Relaxed structures from a DFT study of CH3CH2CH2CH3 adsorbed on Si-terminated ZrSi2(021) (axes c < a < b)

They can include metastable forms and reference structures, such as a clean host or a free molecule. Learned potentials proposed many of the starting structures, and made any amorphous part.

A slab (C4H10Si36Zr18), relaxed in rev-vdW-DF2 with the first 30 atoms held:
68
Lattice="9.9472 0 0 -3.7619 9.2084 0 0 0 27.5" pbc="T T F"
Si 2.498 0.55 6
Si 4.559 3.619 6
Si 6.621 6.689 6
Si 7.399 1.712 6.352
Si -0.487 4.781 6.352
Si 1.575 7.851 6.352
Zr 9.669 0.187 7.045
Zr 1.783 3.256 7.045
Zr 3.845 6.326 7.045
Zr 4.782 1.242 7.301
Zr 6.844 4.311 7.301
Zr -1.041 7.381 7.301
Si -0.833 2.787 7.993
Si 1.229 5.856 7.993
Si 3.291 8.926 7.993
Si 2.007 0.879 8.345
Si 4.068 3.949 8.345
Si 6.13 7.018 8.345
Si 5.917 2.707 9.291
Si -1.969 5.777 9.291
Si 0.093 8.846 9.291
Si 8.756 0.8 9.642
Si 0.871 3.869 9.642
Si 2.932 6.939 9.642
Zr 3.141 2.345 10.335
Zr 5.202 5.414 10.335
Zr -2.683 8.484 10.335
Zr 6.14 0.33 10.591
Zr 8.202 3.4 10.591
Zr 0.316 6.469 10.591
Si 0.515 1.883 11.279
Si 2.576 4.951 11.28
Si 4.638 8.02 11.28
Si 5.393 3.059 11.666
Si -2.493 6.128 11.665
Si -0.429 9.198 11.665
Si 7.221 1.831 12.596
Si -0.664 4.901 12.595
Si 1.399 7.97 12.596
Si 2.258 2.935 13.002
Si 4.317 6.004 13.003
Si -3.563 9.083 12.994
Zr 4.56 1.392 13.645
Zr 6.62 4.462 13.644
Zr -1.265 7.532 13.641
Zr -0.395 2.493 13.872
Zr 1.667 5.561 13.87
Zr 3.731 8.631 13.871
Si 1.812 1.006 14.531
Si 3.87 4.072 14.528
Si 5.949 7.153 14.502
Si 7.026 1.963 14.935
Si -0.86 5.034 14.935
Si 1.203 8.1 14.935
H 6.056 4.569 17.023
H 4.133 6.256 17.008
H 4.586 8.723 17.304
H 6.496 7.024 17.424
H 2.982 8.286 17.94
C 6.332 4.95 18.022
C 4.446 6.66 17.99
H 7.415 4.796 18.149
C 4.064 8.135 18.079
C 5.944 6.418 18.169
H 3.888 6.08 18.747
H 5.811 4.322 18.762
H 4.34 8.562 19.055
H 6.261 6.795 19.158

A slab (C4H10Si36Zr18), relaxed in rev-vdW-DF2 with the first 30 atoms held:
68
Lattice="9.9472 0 0 -3.7619 9.2084 0 0 0 27.5" pbc="T T F"
Si 2.498 0.55 6
Si 4.559 3.619 6
Si 6.621 6.689 6
Si 7.399 1.712 6.352
Si -0.487 4.781 6.352
Si 1.575 7.851 6.352
Zr 9.669 0.187 7.045
Zr 1.783 3.256 7.045
Zr 3.845 6.326 7.045
Zr 4.782 1.242 7.301
Zr 6.844 4.311 7.301
Zr -1.041 7.381 7.301
Si -0.833 2.787 7.993
Si 1.229 5.856 7.993
Si 3.291 8.926 7.993
Si 2.007 0.879 8.345
Si 4.068 3.949 8.345
Si 6.13 7.018 8.345
Si 5.917 2.707 9.291
Si -1.969 5.777 9.291
Si 0.093 8.846 9.291
Si 8.756 0.8 9.642
Si 0.871 3.869 9.642
Si 2.932 6.939 9.642
Zr 3.141 2.345 10.335
Zr 5.202 5.414 10.335
Zr -2.683 8.484 10.335
Zr 6.14 0.33 10.591
Zr 8.202 3.4 10.591
Zr 0.316 6.469 10.591
Si 0.514 1.881 11.279
Si 2.577 4.952 11.28
Si 4.638 8.021 11.279
Si 5.393 3.06 11.665
Si -2.493 6.129 11.666
Si -0.431 9.197 11.665
Si 7.221 1.831 12.595
Si -0.664 4.901 12.596
Si 1.398 7.969 12.595
Si 2.253 2.934 12.995
Si 4.322 6.011 13.003
Si -3.563 9.079 13.001
Zr 4.558 1.393 13.641
Zr 6.62 4.462 13.644
Zr -1.264 7.53 13.645
Zr -0.396 2.493 13.872
Zr 1.668 5.56 13.871
Zr 3.729 8.633 13.869
Si 1.815 1.012 14.531
Si 3.874 4.066 14.504
Si 5.942 7.157 14.526
Si 7.024 1.963 14.935
Si -0.861 5.032 14.935
Si 1.204 8.102 14.934
H 6.252 5.004 16.988
H 3.976 6.177 16.979
H 1.852 4.857 17.328
H 4.135 3.706 17.448
H 1.677 6.521 17.937
C 6.012 4.632 18
C 3.727 5.758 17.973
H 6.555 3.686 18.144
C 2.217 5.573 18.085
C 4.506 4.458 18.171
H 6.414 5.367 18.716
H 4.072 6.506 18.709
H 1.935 5.176 19.073
H 4.285 4.047 19.172

A slab (C4H10Si36Zr18), relaxed in rev-vdW-DF2 with the first 30 atoms held:
68
Lattice="9.9472 0 0 -3.7619 9.2084 0 0 0 27.5" pbc="T T F"
Si 2.498 0.55 6
Si 4.559 3.619 6
Si 6.621 6.689 6
Si 7.399 1.712 6.352
Si -0.487 4.781 6.352
Si 1.575 7.851 6.352
Zr 9.669 0.187 7.045
Zr 1.783 3.256 7.045
Zr 3.845 6.326 7.045
Zr 4.782 1.242 7.301
Zr 6.844 4.311 7.301
Zr -1.041 7.381 7.301
Si -0.833 2.787 7.993
Si 1.229 5.856 7.993
Si 3.291 8.926 7.993
Si 2.007 0.879 8.345
Si 4.068 3.949 8.345
Si 6.13 7.018 8.345
Si 5.917 2.707 9.291
Si -1.969 5.777 9.291
Si 0.093 8.846 9.291
Si 8.756 0.8 9.642
Si 0.871 3.869 9.642
Si 2.932 6.939 9.642
Zr 3.141 2.345 10.335
Zr 5.202 5.414 10.335
Zr -2.683 8.484 10.335
Zr 6.14 0.33 10.591
Zr 8.202 3.4 10.591
Zr 0.316 6.469 10.591
Si 0.515 1.881 11.278
Si 2.576 4.951 11.278
Si 4.638 8.02 11.279
Si 5.392 3.059 11.667
Si -2.493 6.128 11.666
Si -0.431 9.199 11.667
Si 7.222 1.83 12.591
Si -0.665 4.901 12.596
Si 1.396 7.971 12.597
Si 2.257 2.938 12.998
Si 4.321 6.009 13
Si -3.568 9.073 12.999
Zr 4.56 1.395 13.648
Zr 6.619 4.46 13.644
Zr -1.266 7.532 13.644
Zr -0.394 2.493 13.869
Zr 1.667 5.562 13.867
Zr 3.727 8.63 13.871
Si 1.811 1.005 14.519
Si 3.874 4.081 14.516
Si 5.938 7.149 14.531
Si 7.032 1.96 14.928
Si -0.86 5.032 14.936
Si 1.201 8.101 14.937
H 4.584 1.862 16.878
H 5.988 4.056 17.052
H 2.162 1.763 17.625
H 3.532 3.972 17.658
H 3 0.225 17.925
C 4.306 1.98 17.946
C 5.646 4.146 18.097
C 2.971 1.289 18.205
C 4.29 3.47 18.287
H 5.605 5.219 18.336
H 5.109 1.478 18.516
H 6.416 3.684 18.734
H 2.697 1.351 19.27
H 3.954 3.598 19.331

A slab (C4H10Si36Zr18), relaxed in rev-vdW-DF2 with the first 30 atoms held:
68
Lattice="9.9472 0 0 -3.7619 9.2084 0 0 0 27.5" pbc="T T F"
Si 2.498 0.55 6
Si 4.559 3.619 6
Si 6.621 6.689 6
Si 7.399 1.712 6.352
Si -0.487 4.781 6.352
Si 1.575 7.851 6.352
Zr 9.669 0.187 7.045
Zr 1.783 3.256 7.045
Zr 3.845 6.326 7.045
Zr 4.782 1.242 7.301
Zr 6.844 4.311 7.301
Zr -1.041 7.381 7.301
Si -0.833 2.787 7.993
Si 1.229 5.856 7.993
Si 3.291 8.926 7.993
Si 2.007 0.879 8.345
Si 4.068 3.949 8.345
Si 6.13 7.018 8.345
Si 5.917 2.707 9.291
Si -1.969 5.777 9.291
Si 0.093 8.846 9.291
Si 8.756 0.8 9.642
Si 0.871 3.869 9.642
Si 2.932 6.939 9.642
Zr 3.141 2.345 10.335
Zr 5.202 5.414 10.335
Zr -2.683 8.484 10.335
Zr 6.14 0.33 10.591
Zr 8.202 3.4 10.591
Zr 0.316 6.469 10.591
Si 0.514 1.881 11.279
Si 2.577 4.951 11.28
Si 4.638 8.02 11.28
Si 5.393 3.06 11.665
Si -2.492 6.129 11.666
Si -0.43 9.197 11.665
Si 7.221 1.831 12.596
Si -0.664 4.901 12.596
Si 1.399 7.969 12.595
Si 2.254 2.934 12.995
Si 4.322 6.011 13.004
Si -3.563 9.079 13.001
Zr 4.558 1.393 13.641
Zr 6.62 4.462 13.644
Zr -1.264 7.53 13.645
Zr -0.395 2.493 13.872
Zr 1.668 5.56 13.871
Zr 3.73 8.633 13.869
Si 1.816 1.012 14.531
Si 3.875 4.066 14.505
Si 5.943 7.157 14.525
Si 7.024 1.963 14.935
Si -0.86 5.032 14.935
Si 1.204 8.102 14.934
H 6.353 5.03 17
H 4.06 6.173 16.972
H 1.95 4.831 17.33
H 4.249 3.71 17.453
H 1.756 6.498 17.924
C 6.112 4.659 18.011
C 3.815 5.758 17.969
C 2.306 5.558 18.081
H 6.666 3.719 18.16
C 4.607 4.468 18.176
H 6.503 5.4 18.727
H 4.151 6.516 18.7
H 2.027 5.167 19.073
H 4.387 4.059 19.178

A slab (C4H10Si36Zr18), relaxed in rev-vdW-DF2 with the first 30 atoms held:
68
Lattice="9.9472 0 0 -3.7619 9.2084 0 0 0 27.5" pbc="T T F"
Si 2.498 0.55 6
Si 4.559 3.619 6
Si 6.621 6.689 6
Si 7.399 1.712 6.352
Si -0.487 4.781 6.352
Si 1.575 7.851 6.352
Zr 9.669 0.187 7.045
Zr 1.783 3.256 7.045
Zr 3.845 6.326 7.045
Zr 4.782 1.242 7.301
Zr 6.844 4.311 7.301
Zr -1.041 7.381 7.301
Si -0.833 2.787 7.993
Si 1.229 5.856 7.993
Si 3.291 8.926 7.993
Si 2.007 0.879 8.345
Si 4.068 3.949 8.345
Si 6.13 7.018 8.345
Si 5.917 2.707 9.291
Si -1.969 5.777 9.291
Si 0.093 8.846 9.291
Si 8.756 0.8 9.642
Si 0.871 3.869 9.642
Si 2.932 6.939 9.642
Zr 3.141 2.345 10.335
Zr 5.202 5.414 10.335
Zr -2.683 8.484 10.335
Zr 6.14 0.33 10.591
Zr 8.202 3.4 10.591
Zr 0.316 6.469 10.591
Si 0.515 1.882 11.279
Si 2.576 4.951 11.28
Si 4.638 8.02 11.279
Si 5.393 3.058 11.667
Si -2.492 6.128 11.666
Si -0.43 9.198 11.666
Si 7.223 1.829 12.591
Si -0.663 4.9 12.596
Si 1.4 7.968 12.592
Si 2.262 2.939 13.005
Si 4.323 6.005 13.003
Si -3.567 9.073 12.998
Zr 4.561 1.389 13.647
Zr 6.622 4.46 13.644
Zr -1.262 7.532 13.644
Zr -0.393 2.492 13.87
Zr 1.669 5.561 13.871
Zr 3.73 8.63 13.871
Si 1.808 1.005 14.521
Si 3.88 4.082 14.535
Si 5.939 7.147 14.531
Si 7.028 1.961 14.929
Si -0.859 5.033 14.936
Si 1.206 8.098 14.93
H 3.93 1.377 16.875
H -1.293 8.431 17.085
H 6.274 1.502 17.871
H 5.434 3.07 17.932
H 1.112 8.528 17.909
C 4.104 1.335 17.97
C -1.039 8.406 18.158
C 5.415 2.036 18.309
H 3.256 1.883 18.42
C 0.303 9.084 18.422
H -1.033 7.351 18.473
H -1.854 8.916 18.695
H 5.574 2.072 19.399
H 0.542 9.031 19.499
